Relaxed structures from a DFT study of an O vacancy near the interface of SiO2 on Si(001) (model 2)

They can include metastable forms and reference structures, such as a clean host or a free molecule. Learned potentials proposed many of the starting structures, and made any amorphous part.

A periodic cell (H12O167Si334), relaxed in HSE06:
513
Lattice="12.1738 12.1738 0 -12.1738 12.1738 0 0.0833 -0.0539 29.9199" pbc="T T T"
H -0.109 8.155 0.054
Si -3.129 19.084 0.142
H -0.055 20.354 0.069
Si -3.168 6.925 0.218
Si 7.016 10.73 0.544
O 7.848 7.903 0.636
Si -5.155 10.745 0.552
Si 4.095 5.253 0.683
O -4.368 7.913 0.694
Si 4.101 17.429 0.682
Si -11.25 12.576 0.831
Si 0.924 12.574 0.842
O -3.563 17.722 0.898
O -3.603 5.556 0.955
Si -2.133 3.003 1.112
O 3.889 6.803 1.083
Si -1.06 7.737 1.096
H -8.63 13.396 1.145
Si -2.128 15.173 1.12
O 3.918 18.98 1.09
Si -1.038 19.911 1.07
Si 0.001 4.092 1.232
O -10.134 11.428 1.163
O 2.037 11.423 1.17
H 3.521 13.398 1.171
Si -7.245 13.931 1.236
Si 4.911 13.922 1.233
Si 0 16.26 1.25
Si -1.275 11.635 1.276
Si 10.901 11.633 1.278
Si 7.32 8.811 1.919
O 2.986 9.099 1.905
O 2.989 21.274 1.899
Si -4.874 8.843 1.963
Si -6.022 12.222 2.23
Si 6.148 12.213 2.221
Si -3.447 16.772 2.229
Si 1.123 2.334 2.302
Si -3.448 4.583 2.262
Si 1.127 14.504 2.313
Si 3.541 7.651 2.431
Si -7.439 15.931 2.377
Si 4.745 15.927 2.371
Si 3.546 19.829 2.432
Si -0.14 6.066 2.472
Si -1.193 9.642 2.473
Si -9.664 10.561 2.465
Si 2.509 10.56 2.472
Si -2.255 13.313 2.506
Si 9.918 13.316 2.499
Si -0.137 18.245 2.468
Si -1.191 21.807 2.463
Si -6.59 8.009 3.533
Si 5.593 7.999 3.51
Si -5.439 16.45 3.538
Si -3.149 9.186 3.634
Si 9.023 9.176 3.615
Si -7.822 11.495 3.623
Si 4.353 11.493 3.623
Si 7.926 12.827 3.645
Si 6.733 16.438 3.555
Si 2.953 3 3.681
Si 1.784 6.674 3.705
Si -4.245 12.829 3.654
Si 2.96 15.177 3.68
Si 1.788 18.85 3.701
Si -1.906 5.457 3.838
Si 0.626 10.212 3.834
Si -1.912 17.636 3.823
Si 0.627 22.384 3.826
Si -0.529 1.81 3.883
Si -0.528 13.982 3.889
Si -6.045 6.124 4.908
Si 6.129 6.125 4.901
Si 2.387 4.835 5.048
Si -7.235 9.721 5.034
Si 4.945 9.712 5.02
Si -3.682 10.99 5.032
Si 8.489 10.983 5.016
Si -8.496 13.338 4.978
Si 3.68 13.337 4.978
Si 7.307 14.643 5.002
Si -4.865 14.654 4.993
Si 2.389 17.01 5.047
Si -2.541 19.524 5.049
Si -2.539 7.351 5.056
Si 0.047 12.098 5.135
Si 0.046 24.271 5.127
Si -1.202 3.652 5.167
Si 1.219 8.423 5.174
Si -1.206 15.832 5.158
Si 1.221 20.599 5.171
Si 4.289 5.476 6.306
Si 4.288 17.65 6.31
Si -4.319 6.7 6.415
Si -0.674 7.883 6.439
Si -9.072 9.092 6.408
Si 3.106 9.089 6.402
Si -5.468 10.359 6.418
Si 6.706 10.356 6.41
Si -1.836 11.534 6.412
Si 10.335 11.531 6.401
Si -10.28 12.731 6.415
Si 1.896 12.732 6.417
Si -6.685 14.004 6.351
Si 5.486 13.999 6.357
Si -3.062 15.207 6.428
Si 9.113 15.202 6.432
Si -4.32 18.875 6.409
Si -0.674 20.057 6.433
Si 0.619 4.268 6.489
Si 0.617 16.443 6.484
Si 3.682 7.268 7.743
Si -6.073 12.189 7.742
Si 6.098 12.182 7.742
Si -7.29 15.833 7.714
Si 4.883 15.831 7.717
Si 3.683 19.442 7.746
Si 1.255 2.393 7.768
Si -3.669 4.868 7.768
Si -0.028 6.086 7.82
Si -4.891 8.528 7.776
Si 7.28 8.527 7.771
Si -1.232 9.724 7.787
Si -9.689 10.919 7.775
Si 2.488 10.916 7.772
Si -2.43 13.367 7.761
Si 9.742 13.36 7.761
Si 1.253 14.569 7.766
Si -3.671 17.046 7.766
Si -0.029 18.261 7.816
Si -1.233 21.899 7.781
Si -0.584 1.773 9.114
Si 3.072 3.035 9.112
Si 1.838 6.713 9.12
Si -6.706 7.914 9.134
Si 5.466 7.914 9.132
Si -3.059 9.115 9.13
Si 9.112 9.116 9.124
Si 0.628 10.329 9.114
Si -7.877 11.572 9.118
Si 4.295 11.568 9.121
Si -4.245 12.757 9.111
Si 7.926 12.752 9.11
Si -0.583 13.949 9.115
Si 3.07 15.207 9.113
Si -5.483 16.422 9.123
Si 6.691 16.419 9.125
Si 1.836 18.886 9.119
Si 0.625 22.504 9.112
Si -1.849 5.456 9.156
Si -1.851 17.633 9.153
Si -1.22 3.594 10.46
Si 2.45 4.872 10.451
Si -6.065 6.096 10.473
Si 6.106 6.097 10.473
Si -2.436 7.312 10.493
Si 1.235 8.534 10.506
Si -7.296 9.758 10.486
Si 4.874 9.754 10.489
Si -3.637 10.946 10.489
Si 8.532 10.942 10.488
Si 0.029 12.131 10.508
Si -8.498 13.377 10.488
Si 3.671 13.374 10.491
Si -4.877 14.563 10.461
Si 7.294 14.558 10.462
Si -1.222 15.77 10.457
Si 2.448 17.045 10.451
Si -2.441 19.49 10.488
Si 1.233 20.708 10.502
Si 0.029 24.305 10.506
Si 0.612 4.249 11.782
Si 4.282 5.48 11.811
Si -4.253 6.725 11.849
Si -5.469 10.37 11.835
Si 6.701 10.364 11.838
Si -3.047 15.131 11.806
Si 9.127 15.127 11.805
Si 0.608 16.42 11.779
Si 4.282 17.652 11.807
Si -4.256 18.903 11.848
Si -0.621 20.112 11.848
Si -0.616 7.936 11.855
Si -9.121 9.188 11.859
Si 3.051 9.186 11.867
Si -1.799 11.501 11.871
Si 10.373 11.498 11.863
Si -10.306 12.739 11.868
Si 1.864 12.737 11.875
Si -6.679 13.963 11.86
Si 5.492 13.958 11.863
Si 1.261 2.441 13.129
Si -3.659 4.815 13.082
Si -0.031 6.068 13.128
Si 3.701 7.335 13.134
Si 1.25 14.615 13.133
Si -3.659 16.995 13.08
Si -0.041 18.24 13.117
Si 3.702 19.508 13.124
Si -4.808 8.603 13.206
Si 7.358 8.6 13.214
Si -2.454 13.309 13.205
Si 9.721 13.302 13.201
Si -7.258 15.83 13.164
Si 4.913 15.828 13.163
Si -1.177 9.721 13.323
Si -9.73 10.946 13.34
Si -6.129 12.127 13.258
Si 6.039 12.119 13.261
Si -1.18 21.896 13.315
Si 2.439 10.943 13.35
Si -0.564 1.79 14.434
Si 1.823 6.736 14.378
Si -0.573 13.971 14.449
Si 1.815 18.911 14.355
Si 3.097 3.036 14.485
Si -1.886 5.417 14.451
Si -6.64 7.958 14.49
Si 5.527 7.958 14.508
Si 3.09 15.21 14.48
Si -5.417 16.439 14.513
Si 6.755 16.428 14.514
Si -1.889 17.591 14.453
Si -4.293 12.693 14.592
Si 7.882 12.679 14.586
Si -3.028 9.17 14.694
Si 9.147 9.166 14.689
Si -7.893 11.499 14.742
Si 0.614 10.344 14.773
Si 4.276 11.492 14.753
Si 0.615 22.525 14.757
Si 2.575 4.978 15.682
Si 2.554 17.156 15.665
Si -1.182 3.592 15.764
Si -5.8 6.2 15.784
Si -2.757 7.109 15.843
Si -4.762 14.621 15.842
Si 7.41 14.601 15.836
Si -1.199 15.773 15.783
Si -5.798 18.374 15.798
Si -2.755 19.285 15.843
Si -8.493 13.459 15.949
Si 3.67 13.46 15.945
Si 1.178 20.52 15.946
Si -0.004 0.154 16.007
Si 1.185 8.342 15.977
Si -0.02 12.324 16.015
Si -7.293 9.563 16.097
Si 4.872 9.557 16.125
Si 8.501 10.977 16.148
Si -3.677 10.989 16.15
O -4.289 6.651 16.405
O -4.284 18.827 16.411
Si 0.638 4.476 16.931
Si 0.625 16.665 16.933
Si 4.261 6.017 17.025
Si 4.245 18.207 16.985
Si -0.673 7.275 17.101
Si -0.669 19.465 17.095
Si -2.071 12.462 17.242
Si 10.116 12.452 17.224
Si -6.596 14.164 17.184
Si 5.571 14.152 17.179
Si -2.829 14.788 17.197
Si 9.361 14.775 17.163
Si 3.238 8.19 17.307
Si -10.362 13.108 17.338
Si 1.799 13.105 17.334
Si 3.23 20.39 17.257
Si 6.767 9.945 17.546
Si -5.414 9.961 17.537
O -0.044 5.839 17.56
O -0.041 18.033 17.57
O 5.353 15.515 18.038
O -6.842 15.499 18.077
H -10.001 11.978 18.228
H 2.172 11.985 18.232
O -6.129 13.015 18.224
O 5.984 13.006 18.242
Si 1.499 3.027 18.513
O -0.819 8.049 18.509
Si 1.489 15.198 18.499
O -0.812 20.273 18.487
O -3.045 3.368 18.62
Si 4.318 4.408 18.721
O -3.08 15.543 18.661
Si 4.307 16.583 18.655
O 3.045 8.423 18.929
O 3.023 20.683 18.864
O 2.923 3.64 19.044
Si -6.152 11.614 19.009
Si 6.024 11.596 19.013
O 2.935 15.786 18.984
O -2.195 10.16 19.132
O 9.933 10.174 19.135
O -3.306 7.872 19.438
Si -4.859 8.409 19.35
Si 7.327 8.392 19.375
Si -1.673 11.666 19.397
Si 10.5 11.667 19.384
O -3.293 20.028 19.416
O -5.881 7.138 19.49
Si -1.883 8.644 19.538
Si -1.892 20.834 19.52
O 6.332 7.112 19.584
O 4.548 11.32 19.627
O -7.646 11.408 19.61
O 0.518 2.96 19.799
O 0.556 15.157 19.82
O -0.107 11.742 19.852
O -0.11 23.878 19.851
O 4.957 4.92 20.117
O 4.908 17.123 20.053
Si 8.915 15.384 20.221
O -5.122 11.697 20.258
O 7.064 11.709 20.252
Si -3.243 15.352 20.27
Si 2.999 8.252 20.542
O -4.27 14.14 20.541
O 7.908 14.158 20.491
Si 2.97 20.5 20.471
H -5.088 9.227 20.562
H 7.133 9.238 20.573
O 9.647 12.238 20.637
Si 5.409 18.543 20.627
Si 5.476 6.321 20.731
O -2.542 12.194 20.657
O 2.349 12.14 20.797
O -9.85 12.195 20.803
O -1.839 2.886 20.91
O -1.807 14.954 20.877
O 1.478 20.087 20.928
O -1.152 20.869 20.942
O -3.909 4.494 20.97
O 1.503 7.835 20.999
O -1.124 8.672 20.952
Si 3.674 11.217 20.975
Si -8.516 11.279 20.96
Si -4.058 12.618 21.037
Si 8.126 12.647 21.014
O 4.101 19.442 20.969
O 4.152 7.218 21.061
O -3.812 16.624 21.105
Si -0.262 2.768 21.188
O -8.905 9.737 21.176
O 3.279 9.68 21.222
Si -11.425 12.114 21.173
Si 0.774 12.107 21.172
Si -0.237 14.926 21.194
Si 0.06 7.896 21.735
O -0.436 18.56 21.729
Si 0.054 20.093 21.69
O 0.181 1.328 21.762
O -0.481 6.38 21.823
O 0.26 13.508 21.78
O -5.847 5.992 21.914
O -5.749 18.115 22.012
O -7.632 11.716 22.228
O 4.559 11.675 22.236
O 0.106 3.859 22.3
O 0.615 10.978 22.285
O 0.046 16.039 22.31
Si 7.348 16.955 22.289
O 0.624 23.169 22.303
H -4.242 12.478 22.483
H 7.946 12.526 22.462
Si -4.692 16.929 22.466
O 6.586 15.587 22.727
O -5.515 15.57 22.866
Si -0.321 17.481 22.909
Si -0.191 5.288 22.962
O 0.129 8.634 23.185
O 0.126 20.803 23.153
O -3.939 5.212 23.579
Si 0.027 10.21 23.557
Si 0.033 22.372 23.556
O 1.118 5.793 23.735
O 4.969 13.733 23.709
O -1.491 10.726 23.791
O 10.69 10.716 23.8
Si -7.592 12.167 23.77
Si 4.597 12.172 23.764
O -7.23 13.734 23.753
O -1.685 17.528 23.754
O 0.898 17.979 23.818
O -1.383 5.292 24.031
Si 6.076 14.834 24.067
Si -6.094 14.786 24.159
O -9.041 11.89 24.428
O 3.144 11.926 24.426
Si -3.067 16.974 24.363
Si -2.773 4.776 24.619
O -6.477 11.385 24.619
O 5.71 11.403 24.631
O -2.799 15.376 24.625
O -2.643 3.163 24.724
O -3.99 10.618 24.795
O 8.185 10.579 24.781
O 0.94 10.531 24.859
O 7.284 14.085 24.861
O 5.477 18.546 24.941
O 0.949 22.654 24.866
O 3.206 5.26 25.012
O 5.618 6.32 24.991
O -5.898 8.873 24.966
O 6.258 8.87 24.964
Si -2.475 11.105 25.018
Si 9.695 11.076 25.023
O -4.931 13.985 24.966
O 5.376 15.938 24.999
O 3.107 17.394 24.971
O -6.762 15.897 25.107
Si 1.622 5.421 25.206
O -2.552 12.727 25.172
O 9.592 12.693 25.196
Si 1.529 17.578 25.226
Si -5.474 10.379 25.36
Si 6.699 10.373 25.356
Si -3.379 14.101 25.432
Si 8.801 14.089 25.439
Si 4.698 5.092 25.517
Si -9.814 10.97 25.498
Si 2.354 11.013 25.49
Si 4.621 17.273 25.454
O 0.958 3.995 25.636
O 0.86 16.161 25.672
O -3.276 17.695 25.83
Si -6.198 7.588 25.878
Si 5.971 7.605 25.906
O -8.903 9.703 25.919
O 3.256 9.739 25.903
O -3.014 5.433 26.082
O 1.246 6.636 26.21
O -1.879 10.232 26.237
O 10.288 10.195 26.239
O 1.236 18.8 26.246
O -9.288 14.627 26.548
O 2.842 14.65 26.492
O -4.858 7.202 26.688
O 0.424 1.574 26.849
Si 1.362 2.919 26.784
O 7.266 7.298 26.818
Si 1.32 15.087 26.797
O 4.733 7.884 26.895
O -10.065 11.767 26.876
O 2.109 11.803 26.873
O 0.386 13.743 26.885
O -7.358 7.902 26.956
O -5.54 10.534 26.989
O 6.64 10.527 26.985
O -3.298 14.428 27.01
O 8.784 14.388 27.022
O 4.66 5.147 27.131
H 3.557 14.743 27.126
O 4.633 17.293 27.072
H -8.575 14.789 27.171
Si -3.999 18.195 27.202
Si -3.968 5.99 27.265
Si -8.478 8.994 27.318
Si 3.663 9.008 27.293
O -0.214 8.499 27.499
O -0.181 20.692 27.526
Si 1.041 7.44 27.599
Si -1.078 9.886 27.582
Si 1.056 19.612 27.63
Si -1.071 22.063 27.586
Si -11.297 12.414 27.684
Si 0.869 12.409 27.701
O -4.939 16.968 27.712
O 7.215 16.952 27.707
O 2.355 8.329 27.949
O -0.173 11.195 27.888
O -0.195 23.397 27.865
O 2.395 20.468 27.97
O -6.812 15.078 28.093
O 5.346 15.059 28.067
Si -6.46 16.666 28.149
Si 5.682 16.653 28.106
O 1.158 3.698 28.167
O 1.178 15.862 28.189
O -7.778 10.045 28.344
O 4.4 10.025 28.327
O 5.463 12.442 28.281
O -6.697 12.455 28.291
Si 5.808 10.848 28.365
Si -6.364 10.858 28.373
O -3.061 18.691 28.447
O -3.125 6.555 28.533
O -2.902 12.339 28.517
O 9.26 12.334 28.532
Si -3.287 13.911 28.526
Si 8.848 13.898 28.542
O 0.883 6.281 28.738
O -2.203 9.799 28.766
O 0.875 18.451 28.764
O -2.192 21.97 28.773
Si -6.328 13.844 29.04
Si 5.817 13.834 29.033
O -10.916 12.905 29.181
O 1.263 12.903 29.193
O -4.733 14.024 29.225
Si 1.287 4.799 29.316
O 7.409 14.001 29.257
Si 1.28 16.967 29.337
O -2.349 2.654 29.427
O -2.311 14.819 29.433
Si -2.799 11.104 29.598
Si 9.374 11.096 29.606
O -6.712 17.285 29.609
O 5.429 17.282 29.562
O 2.845 4.755 29.802
O 2.83 16.936 29.838
